Relaxed crystal structures

Sr2InTaO6 (C2/m), relaxed in r2SCAN:
{"group": "I2/m", "cell": {"a": 5.784, "b": 5.746, "c": 8.09, "beta": 89.72}, "sites": [["Sr", "4i", 0.4916, 0, 0.2496], ["In", "2a", 0, 0, 0], ["Ta", "2c", 0, 0, 0.5], ["O", "4i", -0.0761, 0, 0.261], ["O", "8j", 0.2614, 0.2585, 0.0415]]}

Sr2InTaO6 (R3), relaxed in r2SCAN:
{"group": "R3", "cell": {"a": 5.662, "c": 15.825}, "sites": [["Sr", "3a", 0, 0, 0.36], ["Sr", "3a", 0, 0, 0.6266], ["In", "3a", 0, 0, 0.1463], ["Ta", "3a", 0, 0, 0.841], ["O", "9b", 0.3398, 0.0771, 0.2373], ["O", "9b", 0.7068, 0.9661, 0.7568]]}

Sr2InTaO6 (R32), relaxed in r2SCAN:
{"group": "R32", "cell": {"a": 5.764, "c": 28.216}, "sites": [["Sr", "3a", 0, 0, 0], ["Sr", "3b", 0, 0, 0.5], ["Sr", "6c", 0, 0, 0.2582], ["In", "6c", 0, 0, 0.3756], ["Ta", "6c", 0, 0, 0.1252], ["O", "9d", 0.5761, 0, 0], ["O", "9e", 0.552, 0, 0.5], ["O", "18f", 0.4469, 0.0132, 0.245]]}

Sr2InTaO6 (C2), relaxed in r2SCAN:
{"group": "C2", "cell": {"a": 9.899, "b": 5.781, "c": 9.994, "beta": 109.04}, "sites": [["Sr", "2a", 0, 0.0102, 0], ["Sr", "2b", 0, 0.5, 0.5], ["Sr", "4c", 0.2574, -0.0094, 0.767], ["In", "4c", 0.3751, -0.0028, 0.1249], ["Ta", "4c", 0.1253, -0.0044, 0.3752], ["O", "2a", 0, 0.5896, 0], ["O", "4c", 0.2801, 0.7384, 0.977], ["O", "2b", 0, 0.0622, 0.5], ["O", "4c", 0.7624, 0.7607, 0.4767], ["O", "4c", 0.2469, 0.4253, 0.7299], ["O", "4c", 0.4754, 0.732, 0.7567], ["O", "4c", 0.0087, 0.7548, 0.7153]]}

Sr2InTaO6 (Fm-3m), relaxed in r2SCAN:
{"group": "Fm-3m", "cell": {"a": 8.174}, "sites": [["Sr", "8c", 0.25, 0.25, 0.25], ["In", "4a", 0, 0, 0], ["Ta", "4b", 0.5, 0.5, 0.5], ["O", "24e", 0.259, 0, 0]]}
